Relaxed structures from a DFT study of a Si vacancy near the interface of HfO2 on Si(001)

They can include metastable forms and reference structures, such as a clean host or a free molecule. Learned potentials proposed many of the starting structures, and made any amorphous part.

A periodic cell (H8Hf78O180Si207, charge +1, net moment 1 μB), relaxed in HSE06:
473
Lattice="10.8885 10.8885 0 -10.8885 10.8885 0 -0.3885 -0.5417 31.6355" pbc="T T T"
O 1.29 9.321 0.17
O 1.288 20.212 0.187
O 1.158 4.115 0.294
O 1.159 15.013 0.309
Si -3.279 8.377 0.398
Si 7.615 8.378 0.398
Si 0.144 10.472 0.398
Si -5.557 10.7 0.433
Si 5.346 10.709 0.431
Si 0.145 21.367 0.419
Si 2.384 3.06 0.549
Si 2.382 13.953 0.566
Si -0.039 5.173 0.654
Si 2.361 8.204 0.7
Si 5.805 15.848 0.747
Si -5.09 15.852 0.728
Si -0.042 16.064 0.673
Si 2.355 19.093 0.718
Si -3.485 14.059 0.757
Si 7.408 14.056 0.777
Si 1.217 1.302 1.693
Si -1.589 9.475 1.692
Si 9.3 9.472 1.701
Si 1.211 12.185 1.685
Si -1.609 4.02 1.931
Si 3.944 4.091 1.934
Si -4.223 6.787 1.909
Si 6.665 6.783 1.897
Si -6.992 9.491 1.889
Si 3.901 9.492 1.873
Si -4.39 12.21 1.853
Si 6.502 12.207 1.868
Si -1.618 14.901 1.93
Si 1.112 6.728 1.977
Si 3.942 14.981 1.952
Si 1.109 17.616 1.997
Si 7.981 10.846 3.128
Si -2.911 10.851 3.119
Si -0.199 13.469 3.148
Si -0.191 2.587 3.152
Si -5.642 8.108 3.243
Si -0.297 8.136 3.202
Si 5.245 8.106 3.228
Si -8.369 10.889 3.193
Si 2.52 10.883 3.182
Si -0.3 19.026 3.214
Si 2.554 5.422 3.282
Si -2.87 5.455 3.304
Si -5.71 13.53 3.29
Si 5.18 13.526 3.301
Si -2.878 16.341 3.298
Si 2.548 16.308 3.303
Si 1.159 3.995 4.536
Si -4.258 9.498 4.537
Si 1.123 9.501 4.518
Si 6.628 9.486 4.531
Si -1.571 12.173 4.546
Si 9.324 12.172 4.546
Si 1.14 14.875 4.544
Si 1.12 20.393 4.526
Si 3.878 6.786 4.627
Si -7.049 12.189 4.64
Si 3.834 12.179 4.639
Si -4.299 14.932 4.575
Si 6.595 14.93 4.578
Si 3.877 17.676 4.641
Si -1.54 6.788 4.661
Si -1.55 17.672 4.66
Si -0.166 5.374 5.931
Si 2.478 8.143 5.922
Si -5.637 10.827 5.929
Si -0.228 10.824 5.923
Si 5.249 10.809 5.923
Si 10.66 10.826 5.932
Si 7.966 13.549 5.909
Si -2.93 13.555 5.911
Si -0.191 16.257 5.941
Si 2.473 19.038 5.932
Si 2.483 2.674 5.965
Si 5.227 5.389 5.957
Si -2.941 8.146 5.953
Si 7.936 8.135 5.956
Si 2.473 13.549 5.961
Si 5.232 16.274 5.96
Si 1.119 1.306 7.293
Si -1.559 4.023 7.263
Si 3.857 4.033 7.32
Si 1.167 6.746 7.307
Si -4.294 6.766 7.291
Si 6.581 6.762 7.302
Si -7.024 9.484 7.28
Si -1.573 9.481 7.316
Si 3.868 9.463 7.279
Si 9.307 9.469 7.312
Si -4.292 12.202 7.295
Si 1.116 12.183 7.299
Si 6.6 12.181 7.279
Si -1.592 14.917 7.288
Si 3.851 14.907 7.307
Si 1.155 17.628 7.301
Si -0.226 2.672 8.65
Si -2.912 5.395 8.611
Si -5.68 8.106 8.637
Si -8.39 10.843 8.632
Si 2.505 10.819 8.626
Si 5.22 13.524 8.641
Si -0.23 13.564 8.644
Si 2.51 5.391 8.697
Si -0.213 8.101 8.66
Si 5.198 8.089 8.661
Si -2.94 10.842 8.67
Si 7.939 10.819 8.67
Si -5.666 13.55 8.671
Si -2.969 16.273 8.656
Si 2.508 16.275 8.679
Si -0.235 18.97 8.657
Si -4.29 4.037 9.936
Si -1.576 1.306 9.998
Si 1.125 4.017 10.035
Si -7.002 6.742 10.021
Si -1.565 6.726 10.012
Si -9.728 9.45 9.971
Si 6.552 9.445 10.019
Si -4.33 9.464 9.998
Si 1.179 9.452 10.003
Si -7.058 12.197 10.018
Si -1.58 12.225 10.01
Si 3.845 12.158 10.006
Si -4.352 14.947 10.048
Si 1.13 14.902 10.025
Si -1.595 17.6 10.024
Si 3.876 6.736 10.069
Si -0.203 -0.081 11.313
Si -2.947 2.697 11.302
Si -5.623 5.358 11.342
Si -2.976 8.068 11.329
Si -0.164 10.867 11.309
Si 2.468 2.651 11.413
Si -0.203 5.392 11.412
Si 7.869 8.021 11.363
Si -8.378 8.106 11.354
Si 2.514 8.093 11.412
Si -5.712 10.816 11.355
Si 5.175 10.787 11.389
Si 2.506 13.534 11.371
Si -2.936 13.61 11.354
Si -0.224 16.257 11.403
Si 5.13 5.337 11.501
Si -1.576 9.495 12.537
Si 9.284 9.427 12.57
Si -4.389 12.287 12.609
Si 6.53 12.264 12.608
Si 1.127 1.254 12.748
Si -1.601 4.021 12.717
Si 3.901 14.89 12.69
Si 1.187 17.616 12.713
Si -4.295 6.692 12.75
Si 1.194 6.721 12.796
Si 6.548 6.668 12.834
Si -7.045 9.442 12.758
Si 3.859 9.407 12.829
Si 1.166 12.186 12.768
Si -1.58 14.912 12.802
Si 3.658 4.028 12.914
Si 7.903 10.846 13.79
Si -2.935 10.919 13.763
Si -0.237 8.178 13.916
Si -0.273 18.977 13.946
Si -0.27 2.626 14.025
Si -2.916 5.35 14.147
Si -5.683 8.04 14.09
Si -8.413 10.788 14.148
Si -5.73 13.542 14.1
Si -0.15 13.586 14.149
Si 5.246 13.572 14.098
Si 2.614 16.268 14.066
Si 5.16 7.968 14.227
Si 2.533 10.849 14.165
Si -2.965 16.199 14.23
Si 2.284 5.357 14.469
Si -4.128 9.466 15.078
Si 6.619 9.523 15.176
Si 9.173 12.153 15.234
Si -1.375 6.7 15.32
Si -1.649 12.155 15.26
Si 1.141 9.399 15.389
Si -1.493 17.612 15.425
Si 1.057 20.262 15.385
Si -6.912 12.041 15.474
Si 3.94 12.196 15.529
Si 1.283 14.958 15.495
Si -4.311 4.023 15.551
Si -6.986 6.698 15.585
Si -4.366 14.772 15.574
Si 3.903 6.562 15.781
Si 0.52 5.843 16.445
Si -2.67 8.284 16.412
Si 8.071 8.316 16.486
Si -0.516 10.586 16.522
Si 10.283 10.582 16.508
Si -5.296 10.739 16.605
Si 1.959 18.477 16.593
Si 2.039 7.662 16.691
Si 5.536 10.902 16.718
Si -3.232 13.071 16.731
Si 7.671 13.182 16.714
Si 0.309 16.735 16.685
Si 2.914 13.864 16.864
Si 5.142 16.097 17.062
O -1.638 9.454 17.18
O 9.159 9.469 17.197
Si -5.776 15.753 17.224
O -4.256 11.862 17.251
O 6.613 12.025 17.282
O -3.797 7.663 17.361
Si -7.682 13.116 17.392
O 6.963 7.652 17.454
O 4.035 14.916 17.541
O 1.632 2.477 17.579
O -5.927 9.771 17.788
O -6.834 14.518 17.812
H -2.495 2.832 17.889
O 0.103 5.22 17.884
H -2.58 13.634 17.936
O -0.325 0.437 17.95
O 5.006 9.97 17.981
O -0.246 11.327 17.977
H 2.153 18.911 17.995
H 2.045 8.107 18.105
O -0.012 16.314 18.214
O 2.371 13.236 18.271
O -5.143 5.783 18.473
O -5.007 16.213 18.577
O -7.48 12.104 18.731
Hf -4.895 8.087 18.964
Hf 6.015 8.236 19.102
Hf 1.114 1.428 19.248
Hf -1.577 10.248 19.265
Hf 9.308 10.302 19.29
O -3.164 9.092 19.417
Hf -7.324 9.979 19.45
O -9.336 10.208 19.432
O -7.003 7.935 19.514
O 7.777 9.083 19.46
O 1.698 10.345 19.548
Hf 1.021 12.334 19.452
O 3.96 7.968 19.584
Hf -0.672 4.893 19.738
Hf 3.69 10.093 19.722
O -0.181 2.885 19.76
O -2.192 6.231 19.813
O 8.127 11.829 19.846
O -0.282 13.777 19.808
O -2.656 11.81 19.912
O -2.217 17.142 19.906
O 4.355 12.024 19.957
O -5.197 13.252 20.047
O 5.998 13.959 20.04
Hf -0.73 15.796 19.966
Hf 3.958 14.129 20.19
O -0.75 8.79 20.314
Hf -6.931 14.168 20.298
O -0.751 19.701 20.338
O -2.312 3.839 20.428
Hf -4.017 5.019 20.38
O -5.509 9.96 20.351
Hf -3.948 16.039 20.448
O 2.546 4.761 20.48
O 2.507 15.526 20.482
O 5.538 9.817 20.608
O -2.41 14.705 20.565
O -0.327 0.476 20.707
O -4.34 7.178 20.652
O 6.571 7.19 20.716
O -0.33 11.313 20.782
Hf 6.302 11.886 20.762
O 2.221 2.161 20.886
Hf -4.436 11.627 20.856
O 2.12 12.933 21.047
O 4.851 16.017 21.017
O 4.928 5.017 21.051
Hf 3.367 6.696 21.139
Hf -2.49 7.871 21.132
Hf 3.354 17.557 21.115
Hf -1.591 2.118 21.248
Hf -2.444 18.85 21.225
O 0.305 5.324 21.428
Hf -10.006 9.659 21.424
O -7.933 10.323 21.411
Hf -1.612 12.96 21.384
Hf 0.893 9.646 21.494
O 0.38 16.236 21.55
O 1.567 7.696 21.561
O 2.995 10.134 21.643
O 1.569 18.623 21.587
O -3.359 9.947 21.917
O 7.648 9.945 21.93
O 7.426 12.905 22.133
Hf 1.641 3.9 22.236
O -3.479 12.837 22.248
O 4.053 13.859 22.225
O 4.506 7.717 22.32
O -6.456 7.799 22.259
O -6.821 13.821 22.308
Hf 1.706 14.765 22.294
O -3.931 5.023 22.42
O -1.733 6.432 22.416
O -0.219 2.884 22.531
O -3.936 15.895 22.518
O -1.711 17.321 22.452
O -5.64 11.356 22.633
O 5.315 11.468 22.631
O -0.184 13.782 22.571
Hf 3.255 11.836 22.738
O -0.673 8.8 22.844
Hf 5.734 9.191 22.791
Hf -7.685 11.782 22.782
O 3.085 5.505 22.915
Hf -5.2 9.147 22.892
O 3.091 16.406 22.928
O -0.673 19.697 22.868
Hf 0.173 6.812 22.955
Hf 0.205 17.725 23.019
O -3.456 8.012 23.241
O -9.731 10.725 23.207
Hf -5.827 15.472 23.241
Hf 5.082 15.475 23.188
O 7.44 8.021 23.268
O 1.142 10.694 23.269
O -1.553 11.642 23.372
O 9.245 11.689 23.451
O 2.022 2.328 23.589
Hf -2.244 9.795 23.719
O 2.079 13.204 23.669
Hf 8.649 9.802 23.763
O 0.89 5.099 23.995
Hf -3.01 6.046 24.01
Hf -3.01 16.953 24.047
Hf 0.221 1.527 24.059
Hf -4.123 12.43 24.131
Hf 0.261 12.413 24.094
Hf 6.879 12.446 24.052
O 0.915 15.986 24.067
O 1.664 7.788 24.315
O 6.103 14.202 24.296
O 6.693 10.43 24.447
O -4.889 14.191 24.449
O 1.681 18.655 24.36
O -5.103 6.041 24.49
O 5.773 6.046 24.537
O -4.204 10.409 24.485
O -7.526 10.612 24.462
O 3.378 10.708 24.471
O -0.912 6.689 24.816
O -5.876 8.601 24.788
O 5.01 8.656 24.762
Hf 2.645 6.061 24.925
O -0.908 17.59 24.862
Hf 2.666 16.907 24.965
O 3.689 4.307 25.081
O 3.738 15.168 25.086
O -2.301 4.461 25.211
Hf 1.72 9.634 25.25
O -2.3 15.361 25.245
Hf -9.202 9.604 25.29
O 0.297 2.902 25.516
O -5.796 12.262 25.595
O 5.175 12.333 25.592
O 0.289 13.792 25.551
Hf -0.335 4.838 25.749
O -1.998 9.646 25.692
O 8.879 9.649 25.74
O -3.183 7.079 25.835
O -10.121 11.336 25.755
O 0.791 11.344 25.791
O -2.88 12.448 25.752
O 8.018 12.441 25.785
Hf -0.325 15.738 25.788
Hf -6.073 10.304 25.94
Hf 4.852 10.365 25.887
O -3.2 17.987 25.863
Hf -5.15 7.255 26.133
Hf 5.708 7.32 26.112
Hf -6.479 13.954 26.4
O 1.446 5.708 26.515
O -7.178 6.864 26.498
O 3.684 6.891 26.469
Hf 4.389 13.928 26.456
Hf -1.41 7.804 26.554
O 1.465 16.591 26.566
Hf -1.441 18.696 26.599
O 0.396 8.765 26.697
O 0.374 19.656 26.729
O -7.812 9.536 26.788
O 3.114 9.563 26.76
Hf -3.05 3.317 26.856
O -4.912 4.207 26.906
Hf -3.044 14.211 26.869
O -4.906 15.093 26.927
O -4.643 9.189 27.066
O 6.26 9.244 27.06
Hf 0.525 1.86 27.342
O 2.552 2.726 27.34
O -1.062 3.425 27.336
Hf -2.825 10.76 27.327
Hf 8.054 10.79 27.341
Hf 0.521 12.754 27.37
O 2.536 13.625 27.375
O -1.066 14.315 27.37
O -0.945 6.024 27.494
O -0.947 16.917 27.527
O -1.016 0.534 27.864
O 4.552 11.256 27.939
O -1.023 11.416 27.855
O -6.335 11.198 27.958
O -3.739 12.589 28.026
O -4.728 6.737 28.132
Hf 2.381 6.687 28.105
O 6.142 6.761 28.121
O 7.156 12.619 28.055
Hf 2.41 17.593 28.148
O -1.92 8.937 28.191
O 8.949 8.939 28.238
O -9.412 11.143 28.541
O 3.72 5.287 28.633
O 1.476 11.142 28.552
O -3.015 4.344 28.74
Hf -0.018 9.753 28.691
O 3.727 16.184 28.682
Hf -0.035 20.654 28.713
Hf -7.74 9.966 28.835
Hf 3.169 9.969 28.78
O -6.112 13.837 28.785
O 4.776 13.858 28.788
O -3.027 15.233 28.753
Hf -4.987 4.888 28.912
Hf -4.997 15.801 28.901
Hf -0.749 4.653 29.011
O -9.224 8.502 29.002
O 1.685 8.491 28.964
Hf -0.749 15.55 29.04
O 0.573 3.005 29.07
O 0.566 13.902 29.103
Hf 2.547 3.634 29.164
O 1.254 5.385 29.169
O -6.538 8.406 29.203
Hf -4.55 8.486 29.202
O 4.395 8.463 29.224
Hf 6.375 8.504 29.196
O -3.918 10.435 29.191
O 6.971 10.463 29.207
Hf 2.534 14.542 29.197
O 1.257 16.29 29.203
Hf -5.194 12.065 29.287
Hf 5.69 12.075 29.301
O -3.426 7.363 30.504
O 7.47 7.361 30.507
O -0.651 10.256 30.511
O 10.241 10.278 30.535
O -6.459 10.833 30.63
O 4.453 10.869 30.643
O -5.51 4.842 30.82
O -8.12 13.33 30.756
O 2.774 13.345 30.776
O -5.545 15.743 30.805
O -1.091 5.115 30.904
H -3.663 13.175 30.909
H 7.221 13.183 30.926
O -1.099 16.014 30.928
H 2.622 6.987 31.179
H 2.618 17.876 31.197
O -4.836 9.006 31.582
O 6.074 9.019 31.588

A periodic cell (H8Hf78O180Si207), relaxed in HSE06:
473
Lattice="10.8885 10.8885 0 -10.8885 10.8885 0 -0.3885 -0.5417 31.6355" pbc="T T T"
O 1.308 9.319 0.183
O 1.302 20.201 0.197
O 1.164 4.106 0.3
O 1.164 14.996 0.316
Si -3.276 8.371 0.393
Si 7.623 8.376 0.402
Si 0.151 10.461 0.405
Si -5.547 10.697 0.44
Si 5.356 10.706 0.444
Si 0.154 21.351 0.415
Si 2.393 3.053 0.546
Si 2.394 13.943 0.559
Si -0.034 5.163 0.656
Si 2.374 8.198 0.711
Si -5.074 15.841 0.735
Si 5.816 15.838 0.739
Si -0.033 16.052 0.675
Si 2.37 19.081 0.726
Si -3.469 14.048 0.769
Si 7.421 14.047 0.777
Si 1.226 1.291 1.691
Si -1.581 9.462 1.696
Si 9.312 9.463 1.708
Si 1.222 12.176 1.689
Si -1.6 4.011 1.938
Si 3.955 4.081 1.936
Si -4.212 6.776 1.905
Si 6.677 6.777 1.903
Si -6.979 9.483 1.897
Si 3.913 9.485 1.885
Si -4.378 12.202 1.865
Si 6.516 12.202 1.879
Si -1.606 14.894 1.942
Si 3.956 14.969 1.949
Si 1.121 6.719 1.98
Si 1.121 17.603 2.003
Si -2.897 10.841 3.127
Si 7.994 10.84 3.138
Si -0.178 2.579 3.156
Si -5.627 8.099 3.246
Si -0.285 8.126 3.208
Si 5.258 8.098 3.239
Si -8.359 10.881 3.197
Si 2.529 10.876 3.191
Si -0.183 13.461 3.158
Si -0.286 19.016 3.223
Si -2.86 5.449 3.307
Si 2.565 5.412 3.286
Si -5.699 13.523 3.299
Si 5.193 13.522 3.31
Si -2.866 16.335 3.308
Si 2.566 16.294 3.309
Si 1.171 3.986 4.543
Si -4.242 9.487 4.545
Si 1.134 9.491 4.528
Si 6.639 9.481 4.543
Si 1.134 20.385 4.535
Si 3.889 6.777 4.635
Si -7.038 12.181 4.647
Si -1.555 12.161 4.556
Si 3.847 12.172 4.647
Si 9.339 12.166 4.555
Si -4.287 14.925 4.585
Si 1.16 14.861 4.557
Si 6.609 14.926 4.587
Si 3.895 17.667 4.647
Si -1.527 6.778 4.667
Si -1.537 17.664 4.672
Si -0.154 5.366 5.941
Si 2.489 8.132 5.934
Si -5.621 10.817 5.935
Si -0.214 10.811 5.939
Si 5.259 10.805 5.936
Si 10.676 10.821 5.942
Si -2.914 13.545 5.919
Si 7.982 13.546 5.92
Si -0.17 16.25 5.949
Si 2.493 19.03 5.938
Si 2.496 2.666 5.974
Si 5.239 5.382 5.968
Si -2.923 8.137 5.964
Si 7.95 8.13 5.967
Si 2.491 13.534 5.981
Si 5.252 16.271 5.973
Si 1.135 1.301 7.307
Si -1.541 4.016 7.281
Si 3.871 4.024 7.331
Si 1.179 6.734 7.322
Si -4.269 6.759 7.31
Si 6.593 6.755 7.313
Si -7.003 9.475 7.289
Si -1.555 9.465 7.335
Si 3.879 9.454 7.293
Si 9.32 9.468 7.321
Si -4.276 12.191 7.304
Si 1.136 12.157 7.321
Si 6.611 12.182 7.29
Si -1.566 14.904 7.293
Si 3.868 14.906 7.317
Si 1.172 17.627 7.31
Si -2.889 5.388 8.638
Si -8.367 10.836 8.639
Si -0.208 2.665 8.67
Si 2.521 5.376 8.713
Si -5.656 8.103 8.651
Si -0.202 8.079 8.688
Si 5.209 8.084 8.675
Si -2.922 10.831 8.683
Si 2.513 10.784 8.667
Si 7.952 10.823 8.678
Si -5.65 13.54 8.679
Si 5.235 13.531 8.655
Si -0.204 13.551 8.655
Si -2.936 16.271 8.652
Si 2.528 16.276 8.689
Si -0.211 18.979 8.665
Si -1.571 1.308 10.013
Si -4.275 4.04 9.963
Si -6.987 6.749 10.036
Si 6.565 9.449 10.023
Si -9.718 9.469 9.987
Si -4.308 9.459 10.023
Si -7.041 12.189 10.033
Si -1.547 12.203 10.018
Si 3.853 12.16 10.01
Si -4.307 14.935 10.032
Si 1.151 14.899 10.033
Si -1.571 17.605 10.024
Si 1.149 4.003 10.064
Si -1.536 6.702 10.059
Si 3.889 6.722 10.081
Si 1.19 9.395 10.06
Si -0.172 -0.043 11.337
Si -2.935 2.702 11.326
Si -0.151 10.838 11.342
Si -2.889 13.609 11.346
Si 2.482 2.623 11.441
Si -5.618 5.364 11.365
Si -2.962 8.05 11.358
Si 7.905 8.042 11.359
Si -8.358 8.128 11.359
Si -5.687 10.821 11.378
Si 5.177 10.792 11.386
Si 2.518 13.529 11.387
Si -0.192 16.269 11.403
Si -0.2 5.329 11.473
Si 5.196 5.339 11.473
Si 2.51 7.998 11.492
Si -1.545 9.445 12.581
Si 9.312 9.453 12.571
Si -4.31 12.272 12.608
Si 6.534 12.261 12.61
Si 3.909 14.887 12.709
Si 1.216 17.633 12.715
Si 1.066 1.333 12.817
Si -1.56 3.926 12.791
Si -4.299 6.701 12.789
Si 6.587 6.686 12.812
Si 3.847 9.417 12.809
Si -7.047 9.473 12.781
Si 1.174 12.177 12.788
Si -1.545 14.92 12.792
Si 3.804 3.969 12.861
Si 1.237 6.544 12.931
Si -2.905 10.895 13.798
Si 7.952 10.895 13.792
Si -0.197 8.096 13.946
Si -0.219 19.019 13.941
Si -2.942 5.29 14.143
Si -5.702 8.065 14.122
Si -5.603 13.542 14.114
Si 5.245 13.553 14.113
Si 2.625 16.276 14.076
Si 5.197 8.033 14.162
Si 2.531 10.832 14.188
Si -8.409 10.863 14.15
Si -0.138 13.59 14.159
Si -2.906 16.239 14.204
Si -0.08 2.838 14.262
Si 2.539 5.058 14.613
Si -4.251 9.589 15.125
Si 6.65 9.563 15.138
Si -1.648 1.332 15.196
Si -1.504 6.738 15.318
Si -1.658 12.184 15.282
Si -9.795 9.414 15.407
Si 1.101 9.399 15.418
Si -1.438 17.646 15.398
Si -6.972 12.211 15.49
Si 1.292 14.966 15.501
Si -4.322 3.993 15.587
Si -6.988 6.699 15.614
Si 3.947 12.174 15.552
Si -4.307 14.898 15.597
Si 3.959 6.661 15.691
Si -2.803 8.349 16.424
Si 8.099 8.343 16.424
Si 10.285 10.618 16.493
Si 0.295 6.037 16.65
Si -0.577 10.583 16.554
Si 1.965 18.497 16.625
Si 2.936 3.175 16.695
Si 2.065 7.656 16.659
Si -5.373 10.902 16.721
Si 5.549 10.863 16.731
Si 7.693 13.142 16.713
Si 0.321 16.745 16.694
Si -3.213 13.169 16.756
Si 2.901 13.844 16.871
Si 5.128 16.078 17.09
Si 5.187 5.198 17.169
O -1.723 9.467 17.186
O 9.156 9.497 17.169
O -3.924 7.652 17.318
O -4.272 11.999 17.292
O 6.638 11.98 17.287
O 6.99 7.656 17.353
O 4.062 4.005 17.643
O 4.018 14.894 17.56
O 2.004 2.522 17.853
H -2.498 2.809 17.9
O -5.897 9.908 17.925
H -2.509 13.696 17.949
O -0.327 0.438 17.958
O 0.029 5.293 18.022
O 5.003 9.907 17.965
O -0.308 11.291 18.015
H 2.173 18.909 18.031
H 2.114 8.028 18.091
O -0.023 16.3 18.207
O 2.333 13.199 18.257
O -5.169 5.756 18.511
O 5.795 5.74 18.584
Hf -4.915 8.015 19.024
Hf 6.005 8.029 19.054
Hf 1.016 1.484 19.289
Hf -1.672 10.248 19.309
Hf 9.244 10.267 19.264
O -3.167 8.984 19.387
O 7.741 9.005 19.416
O -9.171 10.403 19.445
O 1.689 10.312 19.535
Hf 0.998 12.295 19.452
O -6.971 7.941 19.566
O 3.933 7.919 19.575
O -0.336 2.858 19.726
Hf 3.697 10.031 19.707
Hf -7.188 10.065 19.659
O -2.275 6.166 19.787
O -6.547 12.036 19.832
O -0.309 13.735 19.781
Hf -0.773 4.864 19.874
O -2.805 11.81 19.886
O 8.089 11.8 19.874
O 4.341 11.98 19.944
O -2.267 17.066 19.874
Hf -0.743 15.763 19.967
O -4.869 13.943 20.068
O 5.979 13.928 20.054
Hf 3.945 14.089 20.205
Hf -6.893 14.154 20.226
O -0.765 8.763 20.288
O -0.749 19.686 20.274
Hf -4.052 4.974 20.436
O 2.537 4.672 20.451
O 2.489 15.475 20.483
Hf -4.006 15.888 20.485
O -2.36 3.812 20.623
O -5.38 9.798 20.595
O 5.507 9.759 20.622
O -0.359 0.433 20.697
O -4.348 7.131 20.718
O -2.349 14.692 20.673
O 6.559 7.159 20.766
O -0.398 11.278 20.772
Hf 6.261 11.814 20.778
Hf -4.647 11.865 20.751
O 2.124 2.114 20.896
O 4.821 15.983 21.046
O 4.86 5.101 21.088
Hf 3.359 6.659 21.137
O 2.094 12.885 21.053
Hf 3.344 17.556 21.131
Hf -2.491 7.871 21.158
Hf -2.465 18.785 21.176
Hf -1.653 2.033 21.334
Hf -10.027 9.646 21.424
Hf -1.66 12.915 21.384
O 0.327 5.294 21.459
Hf 0.868 9.601 21.467
O 0.37 16.203 21.546
O 1.531 7.663 21.562
O -7.949 10.146 21.57
O 2.955 10.096 21.629
O 1.532 18.592 21.561
O -3.209 9.874 21.859
O 7.636 9.918 21.895
Hf 1.663 3.853 22.215
O -3.556 12.838 22.197
O 7.346 12.846 22.181
O -6.825 13.802 22.226
O 4.03 13.816 22.237
O -6.454 7.732 22.301
O 4.444 7.701 22.34
Hf 1.682 14.73 22.287
O -1.745 6.372 22.397
O -1.726 17.281 22.431
O -0.206 2.853 22.509
O -3.98 4.96 22.484
O -3.958 15.839 22.534
O -5.643 11.391 22.616
O 5.255 11.401 22.642
O -0.202 13.736 22.554
Hf -5.155 9.155 22.73
Hf -7.683 11.776 22.73
Hf 3.205 11.781 22.735
O -0.679 8.753 22.835
Hf 5.727 9.137 22.761
O -0.689 19.669 22.818
O 3.041 5.464 22.918
O 3.05 16.381 22.926
Hf 0.163 6.782 22.967
Hf 0.184 17.7 22.994
O -3.456 7.98 23.236
O -9.785 10.695 23.216
Hf -5.861 15.457 23.237
Hf 5.02 15.458 23.21
O 7.447 7.997 23.261
O 1.092 10.67 23.256
O -1.632 11.675 23.395
O 9.27 11.675 23.371
O 2.04 2.304 23.595
Hf -2.242 9.775 23.704
Hf 8.638 9.791 23.718
O 2.054 13.171 23.675
Hf 0.225 1.521 24.05
O 0.864 5.074 24.019
Hf -3.038 6.031 24.008
Hf -3.022 16.931 24.033
Hf -4.093 12.401 24.109
Hf 0.23 12.396 24.089
Hf 6.78 12.41 24.087
O 0.886 15.969 24.064
O 1.64 7.757 24.327
O 1.648 18.656 24.34
O -4.182 10.382 24.374
O 6.693 10.391 24.419
O -4.952 14.136 24.424
O 5.957 14.156 24.395
O -5.136 6.019 24.504
O 5.761 6.016 24.526
O -7.567 10.674 24.473
O 3.327 10.655 24.482
O -5.887 8.621 24.745
O -0.945 6.674 24.818
O 5.004 8.615 24.762
O -0.931 17.571 24.845
Hf 2.616 6.026 24.93
Hf 2.629 16.92 24.952
O 3.675 4.285 25.076
O 3.676 15.176 25.079
O -2.329 4.436 25.211
O -2.318 15.332 25.24
Hf -9.219 9.612 25.259
Hf 1.679 9.605 25.252
O 0.282 2.89 25.515
O 0.27 13.774 25.547
O -5.724 12.219 25.62
O 5.142 12.245 25.605
Hf -0.359 4.825 25.749
O -2.021 9.629 25.698
O 8.872 9.631 25.706
O -3.213 7.06 25.834
O -10.148 11.326 25.754
O 0.757 11.318 25.788
O -2.885 12.423 25.772
O 7.998 12.425 25.753
Hf -0.345 15.72 25.777
Hf -6.1 10.281 25.9
Hf 4.802 10.295 25.896
O -3.213 17.954 25.859
Hf -5.183 7.278 26.092
Hf 5.698 7.277 26.11
Hf -6.464 13.917 26.368
Hf 4.405 13.92 26.383
O 1.424 5.683 26.527
O -7.202 6.867 26.486
O 3.671 6.854 26.472
Hf -1.451 7.789 26.558
O 1.441 16.589 26.558
Hf -1.451 18.682 26.573
O 0.364 8.74 26.713
O 0.361 19.649 26.716
O -7.83 9.529 26.772
O 3.073 9.517 26.775
Hf -3.059 3.297 26.856
O -4.92 4.187 26.907
Hf -3.047 14.19 26.883
O -4.913 15.074 26.913
O -4.65 9.203 27.045
O 6.244 9.208 27.057
Hf 0.514 1.847 27.334
O 2.552 2.705 27.323
O -1.076 3.405 27.339
Hf -2.844 10.757 27.324
Hf 8.039 10.764 27.316
O 2.547 13.602 27.343
Hf 0.518 12.734 27.363
O -1.069 14.301 27.374
O -0.969 6.007 27.499
O -0.959 16.905 27.521
O -1.036 0.518 27.852
O -1.034 11.401 27.862
O -6.359 11.195 27.957
O 4.529 11.207 27.951
O -3.745 12.586 28.046
O 7.136 12.59 28.027
O -4.746 6.734 28.11
Hf 2.364 6.669 28.107
O 6.129 6.738 28.124
Hf 2.392 17.577 28.134
O -1.951 8.919 28.202
O 8.933 8.926 28.214
O -9.429 11.127 28.534
O 1.462 11.12 28.552
O -3.03 4.326 28.738
O 3.707 5.282 28.657
Hf -0.041 9.735 28.687
O 3.722 16.177 28.671
Hf -0.048 20.637 28.692
Hf 3.146 9.94 28.796
Hf -7.752 9.951 28.812
O -6.123 13.83 28.777
O 4.766 13.838 28.781
O -3.039 15.221 28.752
Hf -5.001 4.885 28.896
Hf -5.01 15.776 28.898
Hf -0.758 4.636 29.01
O -9.234 8.482 28.988
O 1.665 8.467 28.976
Hf -0.738 15.539 29.034
O 0.569 2.987 29.064
Hf 2.545 3.614 29.147
O 0.579 13.885 29.089
O 1.239 5.367 29.17
O -6.532 8.415 29.207
O 4.39 8.449 29.244
Hf -4.545 8.475 29.181
Hf 6.368 8.486 29.189
O -3.935 10.427 29.19
O 6.964 10.444 29.192
Hf 2.553 14.515 29.166
O 1.255 16.269 29.193
Hf -5.218 12.049 29.284
Hf 5.671 12.052 29.283
O -3.432 7.356 30.5
O 7.476 7.363 30.509
O -0.653 10.233 30.518
O 10.244 10.243 30.528
O -6.455 10.837 30.647
O 4.458 10.866 30.661
O -5.51 4.83 30.813
O -8.119 13.324 30.751
O 2.777 13.336 30.767
O -5.525 15.725 30.811
O -1.094 5.096 30.907
H -3.645 13.166 30.924
H 7.24 13.163 30.932
O -1.09 15.995 30.927
H 2.635 6.981 31.189
H 2.631 17.865 31.204
O -4.827 9.003 31.595
O 6.082 9.016 31.605
